Relaxed structures: GaP/In0.1875Al0.4375Ga0.375P on In0.125Ga0.875P(001)

Each layer is strained to the substrate's lattice, and an alloy is one quasirandom cell.

Bulk In0.1875Al0.4375Ga0.375P, strained in its (001) plane (7 Al, 6 Ga, 3 In and 16 P atoms), relaxed in r2SCAN+rVV10:
32
Lattice="7.7655 0 0 0 7.7655 0 0 0 11.1446" pbc="T T T"
In 0.001 3.884 0.699
Al 3.881 3.885 0.701
In 0.001 7.764 0.697
Al 3.881 7.762 0.71
P 2.032 0 2.18
P 2.045 3.883 2.154
P 5.718 3.881 2.153
P 5.731 7.763 2.179
Ga 1.986 1.959 3.515
Al 5.783 1.956 3.51
Ga 1.983 5.806 3.513
Ga 5.781 5.804 3.512
P 0.002 2.035 4.796
P 0 5.737 4.798
P 3.885 1.941 4.922
P 3.882 5.824 4.919
In 0 0.003 6.272
Ga 0.004 3.887 6.258
Ga 3.882 3.885 6.264
Al 3.88 7.764 6.272
P 1.957 3.881 7.632
P 5.812 3.883 7.63
P 2.049 0 7.722
P 5.712 0.001 7.722
Al 1.991 1.958 9.031
Al 5.774 1.96 9.026
Ga 1.99 5.804 9.023
Al 5.776 5.806 9.023
P 7.765 1.944 10.266
P 0 5.821 10.267
P 3.883 1.952 10.476
P 3.883 5.813 10.471

A superlattice of the two layers (10 Al, 33 Ga, 5 In and 48 P atoms), relaxed in r2SCAN:
96
Lattice="7.7654 0 0 0 7.7654 0 0 0 32.8767" pbc="T T T"
Ga 0.002 -0.001 0.635
Ga 0.003 3.882 0.622
Ga 3.881 0 0.67
Ga 3.882 3.882 0.67
P 5.834 0 1.995
P 1.93 3.884 1.994
P 5.837 3.883 1.992
P 1.932 7.764 1.997
Ga 1.935 1.943 3.341
Ga 5.831 1.943 3.34
Ga 1.935 5.823 3.342
Ga 5.831 5.823 3.341
P 0 1.942 4.69
P 3.883 1.942 4.682
P 0 5.825 4.691
P 3.883 5.824 4.682
Ga 0 0.001 6.033
Ga 3.883 0.001 6.031
Ga -0.001 3.883 6.032
Ga 3.882 3.883 6.032
P 1.938 0 7.378
P 5.826 0.001 7.378
P 1.938 3.883 7.377
P 5.826 3.883 7.377
Ga 1.935 1.942 8.723
Ga 5.828 1.942 8.723
Ga 1.935 5.824 8.723
Ga 5.828 5.824 8.723
P 3.881 1.943 10.052
P 7.764 1.943 10.082
P 3.882 5.823 10.052
P 7.764 5.823 10.082
Ga 3.881 0 11.389
Ga 7.763 0 11.432
Ga 3.881 3.883 11.393
Ga 7.764 3.883 11.438
P 1.964 0 12.753
P 5.798 0 12.754
P 1.965 3.882 12.761
P 5.796 3.883 12.761
Ga 1.978 1.937 14.104
Ga 5.784 1.937 14.104
Ga 1.977 5.828 14.103
Ga 5.783 5.828 14.104
P 7.764 1.937 15.357
P 7.763 5.827 15.356
P 3.881 1.931 15.532
P 3.879 5.835 15.529
In -0.001 3.883 16.916
Al 3.882 3.885 16.883
In -0.001 7.764 16.927
Al 3.882 7.763 16.927
P 2.037 0 18.393
P 2.055 3.882 18.35
P 5.707 3.879 18.351
P 5.726 7.764 18.395
Ga 1.993 1.962 19.716
Al 5.78 1.959 19.714
Ga 1.989 5.803 19.714
Ga 5.777 5.801 19.714
P 0.004 2.037 20.991
P 0.001 5.735 20.993
P 3.887 1.941 21.125
P 3.883 5.823 21.123
In 0.001 0.003 22.466
Ga 0.006 3.887 22.45
Ga 3.884 3.885 22.462
Al 3.881 7.764 22.469
P 1.958 3.88 23.823
P 5.814 3.883 23.821
P 2.051 0 23.916
P 5.712 0 23.917
Al 1.993 1.96 25.219
Al 5.774 1.963 25.214
Ga 1.992 5.8 25.213
Al 5.776 5.803 25.212
P 0 1.948 26.446
P 0 5.818 26.449
P 3.884 1.962 26.664
P 3.885 5.804 26.66
In 0.002 0 28.011
In 0.001 3.884 28.025
Al 3.882 7.763 28.021
Al 3.882 3.885 28.051
P 2.037 0 29.482
P 2.032 3.883 29.498
P 5.732 3.882 29.497
P 5.729 7.764 29.481
Ga 1.974 1.938 30.834
Al 5.798 1.936 30.828
Ga 1.971 5.827 30.832
Ga 5.796 5.826 30.832
P 0.002 1.936 32.145
P 0.001 5.83 32.147
P 3.887 1.94 32.211
P 3.883 5.825 32.212
